Relaxed surfaces of La2Cu3In5 (Ibam)

Miller indices refer to the conventional cell with roughly a = 11.3 Å, b = 12.8 Å, c = 6.4 Å. A slab's termination, or an adsorbate's site, needn't be the most stable one. Unless it was free, the lattice is the bulk crystal's, which may come from another functional.

A (100) slab with CuIn13La10 beyond the crystal's formula (Cu22In48La24), relaxed in r2SCAN:
94
Lattice="12.8279 0 0 0 12.8277 0 0 0 29.0397" pbc="T T F"
In 9.617 11.769 7.832
In 6.516 1.395 7.873
In 12.7 1.411 7.863
La 3.206 1.66 9.117
La 6.556 11.251 9.189
La 12.692 11.264 9.188
La 9.62 1.809 9.266
La 3.213 7.997 9.324
La 9.614 8.225 9.289
La 6.437 4.693 9.399
La 12.803 4.679 9.372
In 3.209 11.262 9.652
In 6.414 7.937 9.827
In 12.826 7.934 9.763
In 3.2 4.932 10.043
In 9.626 5.107 10.145
Cu 6.455 1.649 10.428
Cu 12.791 1.641 10.428
Cu 9.621 11.173 10.394
Cu 1.474 6.512 11.531
Cu 4.921 6.487 11.554
Cu 7.856 6.572 11.617
Cu 11.404 6.594 11.592
In 1.565 9.626 11.745
In 1.647 3.144 11.823
In 4.764 3.14 11.821
In 7.967 9.618 11.81
In 11.285 9.601 11.791
In 4.837 9.652 11.763
In 1.608 12.818 11.785
In 4.819 12.821 11.788
In 8.03 12.818 11.825
In 11.208 12.817 11.823
In 8.062 3.198 11.879
In 11.185 3.202 11.879
Cu 3.212 1.539 13.228
Cu 9.618 1.56 13.234
In 3.198 7.722 13.229
Cu 0.022 11.209 13.202
Cu 6.396 11.216 13.238
In 0.014 5.11 13.274
In 6.399 5.082 13.276
In 9.632 7.71 13.278
La 0.012 1.708 14.487
La 6.404 1.711 14.524
La 3.217 4.703 14.516
La 0.002 8.135 14.522
La 6.411 8.115 14.478
La 9.619 11.106 14.518
La 9.609 4.705 14.553
La 3.21 11.127 14.562
In 3.222 1.332 15.764
In 9.607 1.304 15.766
Cu 0.003 4.854 15.806
Cu 6.409 4.875 15.812
Cu 3.225 8.025 15.801
Cu 9.599 8.032 15.838
In 6.423 11.519 15.811
In 12.817 11.532 15.762
In 1.559 3.216 17.16
In 11.264 3.212 17.161
In 4.856 3.273 17.219
In 7.974 3.27 17.217
In 1.591 6.423 17.215
In 11.241 6.425 17.216
In 1.654 9.623 17.23
In 11.164 9.641 17.248
In 4.802 6.421 17.252
In 8.013 6.423 17.255
In 4.784 9.59 17.277
In 8.056 9.615 17.295
Cu 11.045 12.648 17.448
Cu 1.765 12.67 17.423
Cu 8.147 12.729 17.509
Cu 4.7 12.754 17.486
Cu 3.166 4.765 18.612
Cu 9.658 4.773 18.612
Cu 0 8.069 18.646
In 12.823 1.307 18.895
In 6.421 1.482 18.997
In 3.207 11.304 19.213
In 9.623 11.308 19.277
In 6.412 7.98 19.388
La 3.184 1.721 19.641
La 9.646 1.735 19.668
La 6.408 11.245 19.716
La 0.001 4.605 19.773
La 0.007 11.016 19.751
La 6.415 4.754 19.923
La 3.065 7.991 19.851
La 9.756 7.977 19.852
In 3.105 5.019 21.167
In 9.749 5.003 21.177
In 0.004 7.472 21.208

A (100) slab with In4La4 beyond the crystal's formula (Cu12In24La12), relaxed in r2SCAN:
48
Lattice="6.4139 0 0 0 12.8277 0 0 0 29.0397" pbc="T T F"
In 0 1.255 7.854
In 3.207 11.572 7.854
La 3.207 1.681 9.194
La 0 11.146 9.194
La 0 4.653 9.302
La 3.207 8.175 9.302
In 3.207 4.987 9.93
In 0 7.84 9.93
Cu 0 1.67 10.412
Cu 3.207 11.157 10.412
Cu 1.603 6.414 11.576
Cu 4.81 6.414 11.576
In 1.603 0 11.779
In 4.81 0 11.779
In 1.648 3.221 11.813
In 4.766 3.221 11.813
In 1.559 9.606 11.813
In 4.855 9.606 11.813
Cu 3.207 1.59 13.202
Cu 0 11.238 13.202
In 0 5.119 13.291
In 3.207 7.709 13.291
La 0 1.727 14.506
La 3.207 4.687 14.533
La 0 8.141 14.533
La 3.207 11.101 14.506
In 3.207 1.295 15.748
In 0 11.533 15.748
Cu 0 4.824 15.838
Cu 3.207 8.003 15.838
In 1.559 3.193 17.226
In 4.855 3.193 17.226
In 1.648 9.635 17.226
In 4.766 9.635 17.226
In 1.603 6.414 17.261
In 4.81 6.414 17.261
Cu 1.603 0 17.463
Cu 4.81 0 17.463
Cu 3.207 4.744 18.628
Cu 0 8.084 18.628
In 0 1.427 19.109
In 3.207 11.401 19.109
La 3.207 1.761 19.738
La 0 11.067 19.738
La 0 4.733 19.846
La 3.207 8.095 19.846
In 3.207 5.159 21.186
In 0 7.669 21.186

A (100) slab with In6La8 beyond the crystal's formula (Cu24In46La24), relaxed in r2SCAN:
94
Lattice="12.8279 0 0 0 12.8277 0 0 0 29.0397" pbc="T T F"
In 12.8 1.137 7.908
In 3.084 11.539 7.881
In 9.816 11.547 7.882
La 6.422 11.45 9.13
La 3.203 1.643 9.229
La 0.022 11.046 9.238
La 9.601 1.643 9.251
La 0.003 4.625 9.338
La 3.169 8.18 9.304
La 9.663 8.201 9.296
La 6.412 4.726 9.405
In 6.417 8.002 9.739
In 3.231 4.997 9.973
In 9.597 5.01 9.97
In -0.001 7.796 10.013
Cu 6.412 1.595 10.258
Cu 0.009 1.694 10.434
Cu 3.191 11.187 10.431
Cu 9.625 11.196 10.429
Cu 4.929 6.559 11.506
Cu 7.899 6.557 11.511
Cu 1.603 6.367 11.615
Cu 11.228 6.366 11.618
In 1.592 0.01 11.812
In 4.809 0.01 11.794
In 8.005 0.008 11.804
In 11.247 0.004 11.8
In 1.667 3.211 11.838
In 4.788 3.152 11.804
In 8.028 3.167 11.799
In 11.174 3.222 11.825
In 4.882 9.625 11.759
In 7.943 9.628 11.764
In 11.261 9.618 11.848
In 1.572 9.607 11.853
Cu 9.622 1.591 13.192
In 6.41 5.12 13.234
Cu 0.007 11.238 13.225
Cu 6.404 11.229 13.225
Cu 3.214 1.579 13.252
In 0.005 5.095 13.316
In 3.233 7.708 13.263
In 9.597 7.716 13.264
La 0.004 1.719 14.528
La 6.407 1.724 14.515
La 3.214 4.69 14.524
La 9.616 4.695 14.511
La 0.01 8.114 14.54
La 6.404 8.13 14.531
La 3.217 11.111 14.508
La 9.611 11.127 14.5
In 9.616 1.319 15.724
In 3.211 1.294 15.806
Cu -0.001 4.823 15.848
Cu 6.407 4.835 15.788
Cu 3.217 8.012 15.815
Cu 9.614 8.003 15.814
In 0.024 11.525 15.776
In 6.387 11.534 15.776
In 1.593 3.246 17.241
In 7.954 3.203 17.202
In 11.275 3.192 17.215
In 4.833 3.261 17.236
In 1.616 6.406 17.236
In 4.812 6.404 17.246
In 8.029 6.404 17.228
In 11.201 6.41 17.24
In 8.049 9.635 17.186
In 11.187 9.623 17.192
In 1.678 9.613 17.276
In 4.739 9.617 17.281
Cu 8.018 0.046 17.425
Cu 11.221 0.048 17.422
Cu 1.722 12.684 17.528
Cu 4.692 12.683 17.534
Cu 9.612 4.72 18.606
Cu 12.824 8.046 18.61
Cu 6.429 8.054 18.608
Cu 3.209 4.819 18.781
In 9.622 11.446 19.027
In 0.024 1.404 19.07
In 6.389 1.417 19.067
In 3.204 11.239 19.301
La 3.209 1.688 19.634
La 9.618 1.789 19.702
La 12.786 11.041 19.744
La 6.452 11.062 19.736
La 0.02 4.771 19.789
La 6.418 4.77 19.811
La 9.599 8.196 19.802
La 3.199 7.791 19.909
In 9.649 5.277 21.131
In 6.537 7.702 21.158
In 12.632 7.695 21.158

A (100) slab with In4La8 beyond the crystal's formula (Cu24In44La24), relaxed in r2SCAN:
92
Lattice="12.8279 0 0 0 12.8277 0 0 0 29.0397" pbc="T T F"
In 0.583 1.34 8.031
In 2.624 11.487 8.031
La 3.585 1.617 9.231
La 12.45 11.211 9.231
La 9.602 1.446 9.334
La 0.027 4.633 9.329
La 3.18 8.194 9.329
La 6.433 11.381 9.334
La 6.439 4.68 9.383
La 9.596 8.147 9.383
In 9.634 4.905 9.85
In 6.401 7.922 9.85
In 3.245 4.958 9.96
In 12.79 7.87 9.96
Cu 6.497 1.592 10.205
Cu 9.538 11.236 10.205
Cu 12.641 1.569 10.461
Cu 3.394 11.259 10.461
Cu 1.603 6.414 11.522
Cu 8.017 6.414 11.491
Cu 11.154 6.366 11.553
Cu 4.881 6.462 11.553
In 1.603 0 11.693
In 1.651 3.113 11.732
In 1.556 9.714 11.732
In 8.057 3.173 11.809
In 11.125 3.217 11.82
In 4.91 9.611 11.82
In 7.978 9.654 11.809
In 8.017 0 11.891
In 4.904 0.052 11.915
In 4.849 3.172 11.852
In 11.186 9.656 11.852
In 11.131 12.776 11.915
Cu 3.188 1.581 13.21
In 0.002 5.09 13.201
In 3.205 7.737 13.201
Cu 0.019 11.247 13.21
Cu 9.596 1.621 13.297
In 6.449 5.124 13.276
In 9.586 7.704 13.276
Cu 6.439 11.207 13.297
La 12.812 1.711 14.48
La 3.193 4.709 14.454
La 0.014 8.119 14.454
La 3.222 11.117 14.48
La 6.428 1.705 14.586
La 9.636 4.703 14.559
La 6.398 8.124 14.559
La 9.607 11.122 14.586
Cu 0.025 4.793 15.742
Cu 3.182 8.035 15.742
In 3.172 1.29 15.764
In 9.619 1.323 15.839
Cu 6.433 4.833 15.83
Cu 9.602 7.995 15.83
In 0.035 11.537 15.764
In 6.416 11.504 15.839
In 1.603 6.414 17.149
In 4.717 6.362 17.125
In 11.318 6.465 17.125
In 1.564 3.241 17.23
In 4.772 3.242 17.188
In 11.324 3.197 17.22
In 1.643 9.587 17.23
In 4.711 9.631 17.22
In 11.262 9.586 17.188
In 7.97 3.3 17.308
In 8.017 6.414 17.347
In 8.065 9.527 17.308
Cu 1.603 0 17.548
Cu 8.017 0 17.517
Cu 11.295 0.048 17.486
Cu 4.74 12.78 17.486
Cu 9.808 4.845 18.579
Cu 6.227 7.983 18.579
Cu 3.124 4.822 18.835
Cu 0.083 8.006 18.835
In 6.376 1.456 19.08
In 9.659 11.372 19.08
In 12.815 1.508 19.189
In 3.22 11.319 19.189
La 3.182 1.734 19.657
La 9.594 1.78 19.71
La 0.019 4.967 19.706
La 3.188 7.86 19.706
La 6.441 11.047 19.71
La 0.025 11.094 19.657
La 6.036 4.797 19.808
La 9.999 8.031 19.808
In 9.038 5.073 21.009
In 6.997 7.754 21.009

A (100) slab with Cu2In8La8 beyond the crystal's formula (Cu26In48La24), relaxed in r2SCAN:
98
Lattice="6.4139 0 0 0 25.6553 0 0 0 32.1954" pbc="T T F"
Cu 1.583 25.641 8.639
In 5.867 1.327 9.373
In 3.709 24.3 9.384
In 3.023 11.613 9.462
In 0.213 14.073 9.467
La 2.929 1.582 10.758
La 6.295 4.583 10.788
La 6.313 11.126 10.79
La 3.348 14.548 10.785
La 3.29 21.06 10.844
La 0.239 24.061 10.76
La 3.168 8.171 10.89
La 0.061 17.488 10.952
In 3.098 4.924 11.368
In 0.07 20.736 11.425
In 6.378 7.747 11.583
In 3.263 17.897 11.656
Cu 6.373 1.623 11.959
Cu 3.226 11.145 11.999
Cu 0.016 14.501 12.013
Cu 3.201 24.03 11.972
Cu 4.598 6.327 13.104
Cu 1.706 6.346 13.158
Cu 1.501 19.326 13.184
Cu 5.017 19.327 13.179
In 4.693 3.221 13.322
In 1.633 12.827 13.342
In 1.573 0 13.435
In 4.791 -0.001 13.361
In 1.565 3.25 13.359
In 1.54 9.606 13.379
In 4.847 9.591 13.407
In 4.825 12.826 13.38
In 1.706 16.01 13.422
In 1.599 22.424 13.399
In 4.889 22.462 13.36
In 4.81 16.031 13.45
Cu 3.167 1.632 14.75
In 6.338 5.165 14.798
Cu 0.013 11.243 14.771
Cu 3.241 14.385 14.838
In 3.248 20.508 14.837
Cu 6.408 24.041 14.807
In 3.19 7.729 14.882
In 0.063 17.911 14.909
La 6.356 1.741 16.058
La 3.147 4.699 16.078
La 6.408 8.152 16.126
La 3.212 11.089 16.069
La 0.06 14.542 16.118
La 3.265 17.5 16.138
La 0.013 20.96 16.094
La 3.194 23.937 16.101
In 3.144 1.33 17.287
In 0.017 11.512 17.314
Cu 6.38 4.856 17.357
Cu 3.194 7.999 17.424
In 3.283 14.077 17.398
Cu 0.04 17.609 17.446
Cu 3.213 20.856 17.389
In 6.372 24.389 17.359
In 4.811 3.211 18.745
In 1.501 3.231 18.773
In 4.796 6.416 18.816
In 1.667 9.636 18.816
In 4.774 9.651 18.788
In 1.642 15.991 18.836
In 1.634 19.242 18.76
In 4.83 19.243 18.834
In 4.732 22.435 18.835
In 1.608 22.473 18.796
In 1.574 6.415 18.854
In 4.928 16.021 18.873
Cu 1.501 12.896 19.037
Cu 1.706 25.57 19.011
Cu 4.604 25.57 19.016
Cu 5.023 12.915 19.091
Cu 3.191 4.74 20.182
Cu 6.395 8.097 20.196
Cu 3.248 17.618 20.237
Cu 0.006 20.867 20.223
In 6.358 1.345 20.539
In 3.243 11.494 20.613
In 0.109 14.318 20.827
In 3.137 24.161 20.77
La 3.146 1.753 21.244
La 0.039 11.071 21.305
La 6.273 4.693 21.41
La 3.308 8.116 21.406
La 3.326 14.659 21.407
La 0.278 17.66 21.437
La 2.968 20.836 21.435
La 6.33 23.836 21.352
In 2.994 5.169 22.728
In 0.184 7.628 22.733
In 3.754 17.914 22.822
In 5.912 20.597 22.812
Cu 1.624 19.255 23.557

A (100) slab with Cu2In8La8 beyond the crystal's formula (Cu26In48La24), relaxed in r2SCAN:
98
Lattice="12.8279 0 0 0 12.8277 0 0 0 32.1954" pbc="T T F"
Cu 8.017 0 8.69
In 12.637 1.173 9.443
In 5.924 1.413 9.387
In 10.111 11.414 9.387
In 3.397 11.655 9.443
La 9.477 1.565 10.757
La 3.009 1.733 10.782
La 0.198 11.095 10.782
La 6.558 11.263 10.757
La 6.346 4.625 10.851
La 12.805 4.637 10.887
La 3.23 8.19 10.887
La 9.689 8.203 10.851
In 9.572 4.963 11.437
In 6.463 7.865 11.437
In 3.186 5.016 11.575
In 0.021 7.812 11.575
Cu 6.417 1.623 11.966
Cu 0.02 1.674 11.995
Cu 3.187 11.154 11.995
Cu 9.618 11.205 11.966
Cu 11.173 6.336 13.129
Cu 8.017 6.414 13.125
Cu 4.862 6.492 13.129
Cu 1.603 6.414 13.223
In 4.788 0.002 13.34
In 11.246 12.825 13.34
In 1.603 0 13.406
In 8.017 0 13.417
In 1.625 3.239 13.441
In 4.757 3.187 13.387
In 8.04 3.219 13.366
In 11.154 3.215 13.355
In 1.582 9.589 13.441
In 4.881 9.612 13.355
In 7.995 9.609 13.366
In 11.278 9.64 13.387
Cu 3.204 1.59 14.803
Cu 9.631 1.603 14.772
In 6.408 5.12 14.841
In 9.627 7.708 14.841
Cu 0.003 11.238 14.803
Cu 6.404 11.224 14.772
In 12.801 5.117 14.879
In 3.234 7.71 14.879
La 0.003 1.726 16.101
La 6.415 1.722 16.077
La 3.206 4.691 16.118
La 9.618 4.688 16.094
La 0.001 8.136 16.118
La 6.416 8.14 16.094
La 3.204 11.102 16.101
La 9.62 11.105 16.077
In 9.648 1.296 17.316
In 6.387 11.531 17.316
In 3.213 1.294 17.354
Cu 6.417 4.824 17.392
Cu 12.818 4.81 17.424
Cu 3.217 8.017 17.424
Cu 9.618 8.003 17.392
In 12.822 11.534 17.354
In 1.581 3.195 18.83
In 4.864 3.227 18.808
In 7.996 3.175 18.754
In 11.295 3.199 18.841
In 1.603 6.414 18.778
In 8.017 6.414 18.789
In 1.626 9.633 18.83
In 4.74 9.629 18.841
In 11.171 9.601 18.808
In 8.039 9.653 18.754
In 4.832 6.412 18.855
In 11.202 6.416 18.855
Cu 8.017 0 18.972
Cu 1.603 0 19.07
Cu 11.276 0.078 19.066
Cu 4.759 12.749 19.066
Cu 9.601 4.74 20.201
Cu 3.204 4.791 20.229
Cu 0.003 8.037 20.229
Cu 6.434 8.088 20.201
In 6.435 1.398 20.621
In 9.6 11.429 20.621
In 0.049 1.451 20.759
In 3.158 11.376 20.759
La 3.275 1.789 21.344
La 9.644 1.776 21.309
La 12.76 11.039 21.344
La 6.391 11.051 21.309
La 6.612 4.681 21.413
La 0.144 4.849 21.438
La 3.063 7.979 21.438
La 9.423 8.147 21.413
In 3.697 5 22.809
In 9.811 5.241 22.752
In 6.224 7.587 22.752
In 12.338 7.827 22.809
Cu 1.603 6.414 23.505

A (100) slab with In2La8 beyond the crystal's formula (Cu24In42La24), relaxed in r2SCAN:
90
Lattice="12.8279 0 0 0 12.8277 0 0 0 29.0397" pbc="T T F"
In 0.019 1.513 7.958
La 3.218 1.421 9.257
La 9.622 1.4 9.251
La 0.006 4.671 9.308
La 12.805 11.286 9.331
La 6.411 4.664 9.365
La 6.429 11.318 9.39
La 3.207 8.112 9.464
La 9.619 8.12 9.45
In 3.213 4.826 9.816
In 9.616 4.818 9.768
In 6.418 7.848 10.032
In 12.821 7.822 10.075
Cu 6.417 1.531 10.169
Cu 9.599 11.251 10.249
Cu 3.228 11.256 10.264
Cu 12.813 1.565 10.499
Cu 4.699 6.306 11.538
Cu 8.149 6.288 11.517
Cu 11.053 6.258 11.534
Cu 1.753 6.279 11.551
In 4.794 3.126 11.764
In 8.046 3.133 11.755
In 1.669 3.177 11.795
In 11.143 3.19 11.792
In 1.583 9.714 11.811
In 4.843 9.703 11.818
In 7.995 9.7 11.826
In 11.233 9.708 11.823
In 4.817 0.016 11.859
In 8.017 0.016 11.867
In 1.64 12.813 11.873
In 11.175 12.807 11.888
In 6.425 5.086 13.205
In 12.819 5.1 13.21
In 9.617 7.732 13.235
In 3.211 7.753 13.231
Cu 3.22 1.615 13.276
Cu 9.606 1.619 13.278
Cu -0.001 11.255 13.266
Cu 6.415 11.256 13.271
La 0.005 1.696 14.507
La 3.215 4.725 14.478
La 9.616 4.718 14.533
La 0.007 8.122 14.478
La 6.408 8.111 14.492
La 3.212 11.13 14.548
La 6.406 1.688 14.562
La 9.613 11.12 14.562
In 3.196 1.327 15.835
In 9.63 1.314 15.829
Cu 0.015 4.795 15.762
Cu 6.401 4.799 15.763
Cu 3.206 7.985 15.768
Cu 9.622 7.987 15.774
In 0.004 11.51 15.804
In 6.41 11.489 15.809
In 7.952 3.237 17.244
In 11.306 3.224 17.248
In 1.604 6.398 17.173
In 4.804 6.397 17.18
In 7.981 6.428 17.167
In 11.274 6.434 17.152
In 1.626 9.542 17.213
In 4.778 9.539 17.221
In 8.038 9.528 17.229
In 11.216 9.534 17.217
In 1.574 3.281 17.285
In 4.826 3.288 17.276
Cu 1.472 0.125 17.523
Cu 4.922 0.108 17.502
Cu 7.868 0.135 17.489
Cu 11.396 0.156 17.506
Cu 9.636 4.849 18.541
Cu 0.022 7.99 18.79
Cu 6.393 7.985 18.775
Cu 3.204 4.883 18.871
In 3.203 11.393 19.008
In 9.628 11.42 18.965
In 6.407 1.588 19.223
In 0.004 1.595 19.272
La 3.192 7.923 19.65
La 0.002 11.121 19.589
La 6.414 11.129 19.575
La 3.21 1.75 19.674
La 9.615 1.742 19.732
La 9.644 7.955 19.709
La -0.001 5.014 19.788
La 6.403 4.993 19.783
In 9.602 4.901 21.081

A (100) slab with La4 beyond the crystal's formula (Cu12In20La12), relaxed in r2SCAN:
44
Lattice="6.4139 0 0 0 12.8277 0 0 0 26.6947" pbc="T T F"
La 3.207 1.457 8.2
La 0 4.675 8.246
La 3.207 8.153 8.246
La 0 11.371 8.2
In 3.207 4.898 8.742
In 0 7.929 8.742
Cu 0 1.542 9.044
Cu 3.207 11.285 9.044
Cu 1.603 6.414 10.345
Cu 4.81 6.414 10.345
In 1.624 3.121 10.624
In 4.79 3.121 10.624
In 1.583 9.707 10.624
In 4.831 9.707 10.624
In 1.603 0 10.711
In 4.81 0 10.711
In 0 5.086 12.04
In 3.207 7.742 12.04
Cu 3.207 1.597 12.106
Cu 0 11.231 12.106
La 3.207 4.715 13.301
La 0 8.113 13.301
La 0 1.699 13.394
La 3.207 11.129 13.394
Cu 0 4.817 14.588
Cu 3.207 8.011 14.588
In 3.207 1.328 14.655
In 0 11.5 14.655
In 1.603 6.414 15.984
In 4.81 6.414 15.984
In 1.583 3.293 16.071
In 4.831 3.293 16.071
In 1.624 9.535 16.071
In 4.79 9.535 16.071
Cu 1.603 0 16.35
Cu 4.81 0 16.35
Cu 3.207 4.872 17.65
Cu 0 7.956 17.65
In 0 1.515 17.953
In 3.207 11.312 17.953
La 3.207 1.739 18.449
La 0 11.088 18.449
La 0 4.957 18.495
La 3.207 7.871 18.495

A (100) slab with Cu4In4La8 beyond the crystal's formula (Cu28In44La24), relaxed in r2SCAN:
96
Lattice="6.4139 0 0 0 25.6553 0 0 0 29.0397" pbc="T T F"
In 0 1.224 7.864
In 3.207 24.418 7.874
Cu 3.207 11.401 8.131
Cu 0 14.287 8.14
La 3.207 1.723 9.188
La 0 23.923 9.209
La 3.207 8.241 9.325
La 0 11.421 9.273
La 3.207 14.257 9.299
La 0 17.412 9.314
La 0 4.712 9.404
La 3.207 20.94 9.368
In 0 8.031 9.714
In 3.207 17.644 9.746
In 3.207 5.089 10.095
In 0 20.559 10.066
Cu 0 1.667 10.405
Cu 3.207 11.258 10.446
Cu 3.207 23.951 10.413
Cu 0 14.417 10.459
Cu 1.4 6.606 11.521
Cu 5.014 6.606 11.521
Cu 1.798 19.081 11.541
Cu 4.616 19.081 11.541
In 1.662 3.165 11.829
In 4.752 3.165 11.829
In 1.53 9.654 11.786
In 4.884 9.654 11.786
In 1.667 16.031 11.806
In 4.746 16.031 11.806
In 1.552 22.438 11.834
In 4.862 22.438 11.834
In 1.611 25.647 11.759
In 4.803 25.647 11.759
In 1.597 12.829 11.911
In 4.817 12.829 11.911
In 0 5.092 13.227
In 3.207 7.716 13.182
In 0 17.977 13.219
Cu 0 24.093 13.208
Cu 3.207 1.542 13.254
Cu 0 11.209 13.3
Cu 3.207 14.447 13.272
In 3.207 20.541 13.286
La 0 1.72 14.496
La 3.207 4.711 14.489
La 0 8.106 14.494
La 3.207 11.136 14.545
La 3.207 17.522 14.544
La 0 20.978 14.548
La 3.207 23.919 14.491
La 0 14.531 14.551
Cu 3.207 8.033 15.74
In 3.207 1.265 15.82
Cu 0 4.795 15.768
In 3.207 14.15 15.813
Cu 0 17.699 15.786
Cu 3.207 20.804 15.832
In 0 24.356 15.754
In 0 11.526 15.858
In 1.61 6.413 17.128
In 4.804 6.413 17.128
In 1.539 3.211 17.234
In 4.874 3.211 17.234
In 1.545 16.076 17.211
In 4.869 16.076 17.211
In 1.655 22.459 17.206
In 4.759 22.459 17.206
In 1.677 9.588 17.254
In 4.737 9.588 17.254
In 1.596 19.25 17.281
In 4.818 19.25 17.281
Cu 1.409 0.161 17.499
Cu 5.005 0.161 17.499
Cu 1.807 12.635 17.519
Cu 4.607 12.635 17.519
Cu 3.207 4.824 18.581
Cu 0 7.983 18.593
Cu 3.207 17.575 18.634
Cu 0 20.946 18.626
In 0 14.152 18.945
In 3.207 24.338 18.973
In 0 1.597 19.294
In 3.207 11.21 19.326
La 3.207 14.529 19.635
La 3.207 1.83 19.726
La 0 4.985 19.741
La 0 11 19.715
La 0 23.957 19.672
La 3.207 7.821 19.767
La 3.207 20.974 19.83
La 0 17.518 19.851
Cu 3.207 4.954 20.899
Cu 0 7.841 20.909
In 3.207 18.018 21.176
In 0 20.478 21.165

A (100) slab with Cu6In2La8 beyond the crystal's formula (Cu30In42La24), relaxed in r2SCAN:
96
Lattice="12.8279 0 0 0 12.8277 0 0 0 29.0397" pbc="T T F"
Cu 0.71 0.948 8.12
In 9.124 11.535 8.065
Cu 2.444 11.985 8.131
Cu 7.414 0.763 8.491
La 9.965 1.671 9.234
La 6.057 11.248 9.167
La 3.274 1.623 9.331
La 3.163 8.179 9.329
La 9.585 8.217 9.297
La 12.686 11.3 9.286
La 0.03 4.686 9.385
La 6.422 4.668 9.387
In 6.365 7.938 9.793
In 12.796 7.929 9.784
In 3.221 5.021 9.997
In 9.645 5.034 10.002
Cu 0.025 1.656 10.316
Cu 6.261 1.681 10.307
Cu 3.18 11.216 10.285
Cu 9.738 11.204 10.53
Cu 1.48 6.508 11.521
Cu 7.889 6.527 11.499
Cu 4.903 6.507 11.554
Cu 11.362 6.508 11.561
In 7.984 0.015 11.67
In 8.07 3.133 11.744
In 7.916 9.653 11.746
In 1.658 3.19 11.833
In 1.538 9.636 11.784
In 4.81 9.626 11.816
In 11.315 9.556 11.842
In 1.602 12.824 11.817
In 4.784 -0.001 11.868
In 11.283 0.045 11.907
In 4.754 3.209 11.863
In 11.22 3.212 11.867
Cu 9.586 1.572 13.205
In 6.433 5.097 13.226
In 9.597 7.711 13.215
Cu 6.42 11.238 13.221
Cu 3.181 1.583 13.272
In 0.02 5.117 13.29
In 3.179 7.704 13.251
Cu 0.024 11.215 13.271
La 9.615 11.131 14.448
La 0.027 1.705 14.534
La 6.412 1.705 14.479
La 9.594 4.709 14.505
La 6.417 8.1 14.509
La 3.204 11.141 14.531
La 3.209 4.708 14.56
La 0.006 8.11 14.592
In 9.601 1.297 15.749
In 3.188 1.317 15.814
Cu 0.035 4.841 15.835
Cu 6.439 4.831 15.767
Cu 3.201 8.003 15.819
Cu 9.597 8.026 15.768
In 0.023 11.531 15.825
In 6.442 11.538 15.788
In 11.166 6.369 17.133
In 4.867 3.205 17.176
In 7.963 3.223 17.207
In 11.229 3.202 17.173
In 4.837 6.415 17.171
In 8.019 6.417 17.223
In 4.811 9.615 17.224
In 11.134 9.685 17.198
In 1.551 3.281 17.296
In 1.705 9.588 17.294
In 8.083 9.606 17.256
In 1.637 6.399 17.37
Cu 1.732 12.714 17.54
Cu 4.718 12.735 17.486
Cu 8.141 12.733 17.519
Cu 11.087 12.733 17.479
Cu 12.711 8.038 18.51
Cu 3.36 4.733 18.733
Cu 9.596 4.758 18.724
Cu 6.441 8.026 18.755
In 6.4 1.393 19.043
In 12.804 1.38 19.037
In 3.256 11.304 19.246
In 9.653 11.313 19.256
La 3.199 1.746 19.653
La 9.591 1.728 19.655
La 6.347 4.791 19.709
La 0.036 11.025 19.743
La 6.458 11.062 19.711
La 12.484 4.743 19.806
La 9.762 7.942 19.754
La 3.564 7.993 19.873
Cu 2.207 5.65 20.548
Cu 8.911 5.466 20.92
Cu 7.177 7.256 20.908
In 0.497 7.707 20.975

A (100) slab with CuIn15La2 beyond the crystal's formula (Cu10In30La8), relaxed in r2SCAN:
48
Lattice="6.4139 0 0 0 12.8277 0 0 0 26.6769" pbc="T T F"
In 1.603 6.414 7.297
In 4.81 6.414 7.297
In 1.552 3.352 7.734
In 4.862 3.352 7.734
In 1.655 9.476 7.734
In 4.759 9.476 7.734
In 1.603 0 8.092
In 4.81 0 8.092
Cu 3.207 1.8 9.062
Cu 0 11.028 9.062
In 0 5.138 9.619
In 3.207 7.69 9.619
La 0 1.827 10.501
La 3.207 11 10.501
La 3.207 4.654 10.721
La 0 8.174 10.721
In 3.207 1.254 11.606
In 0 11.574 11.606
Cu 0 4.708 12.108
Cu 3.207 8.12 12.108
Cu 1.603 0 13.338
Cu 4.81 0 13.338
In 1.603 3.035 13.338
In 4.81 3.035 13.338
In 1.603 6.414 13.338
In 4.81 6.414 13.338
In 1.603 9.792 13.338
In 4.81 9.792 13.338
Cu 3.207 4.708 14.569
Cu 0 8.12 14.569
In 0 1.254 15.071
In 3.207 11.574 15.071
La 0 4.654 15.956
La 3.207 8.174 15.956
La 3.207 1.827 16.176
La 0 11 16.176
In 3.207 5.138 17.058
In 0 7.69 17.058
Cu 0 1.8 17.614
Cu 3.207 11.028 17.614
In 1.603 0 18.585
In 4.81 0 18.585
In 1.655 3.352 18.943
In 4.759 3.352 18.943
In 1.552 9.476 18.943
In 4.862 9.476 18.943
In 1.603 6.414 19.38
In 4.81 6.414 19.38

A (100) slab with In10 beyond the crystal's formula (Cu12In30La8), relaxed in r2SCAN:
50
Lattice="6.4139 0 0 0 12.8277 0 0 0 29.8326" pbc="T T F"
In 2.769 0.853 8.374
In 0.438 11.974 8.374
In 1.445 3.373 9.144
In 1.762 9.455 9.144
In 4.842 2.925 9.354
In 4.779 9.903 9.354
Cu 4.81 0 9.755
In 1.603 6.414 9.756
In 4.81 6.414 9.756
Cu 3.245 4.583 10.693
Cu 6.376 8.245 10.693
In 0.339 1.233 10.973
In 2.868 11.595 10.973
La 0.046 4.566 12.157
La 3.161 8.262 12.157
La 3.352 1.715 12.272
La 6.269 11.113 12.272
In 3.248 5.126 13.236
In 6.373 7.701 13.236
Cu 0.032 1.632 13.522
Cu 3.175 11.195 13.522
In 1.603 0 14.938
In 4.81 0 14.894
In 1.657 3.254 14.897
In 4.864 3.254 14.935
Cu 1.603 6.414 14.882
In 1.55 9.574 14.897
In 4.757 9.574 14.935
Cu 4.81 6.414 14.95
Cu 3.239 1.632 16.31
Cu 6.382 11.195 16.31
In 0.041 5.126 16.597
In 3.166 7.701 16.597
La 0.145 1.715 17.56
La 3.062 11.113 17.56
La 3.253 4.566 17.675
La 6.368 8.262 17.675
In 3.546 1.233 18.86
In 6.075 11.595 18.86
Cu 0.038 4.583 19.14
Cu 3.169 8.245 19.14
Cu 1.603 0 20.077
In 1.603 6.414 20.076
In 4.81 6.414 20.077
In 1.635 2.925 20.479
In 1.572 9.903 20.479
In 4.652 3.373 20.689
In 4.968 9.455 20.689
In 5.976 0.853 21.458
In 3.645 11.974 21.458
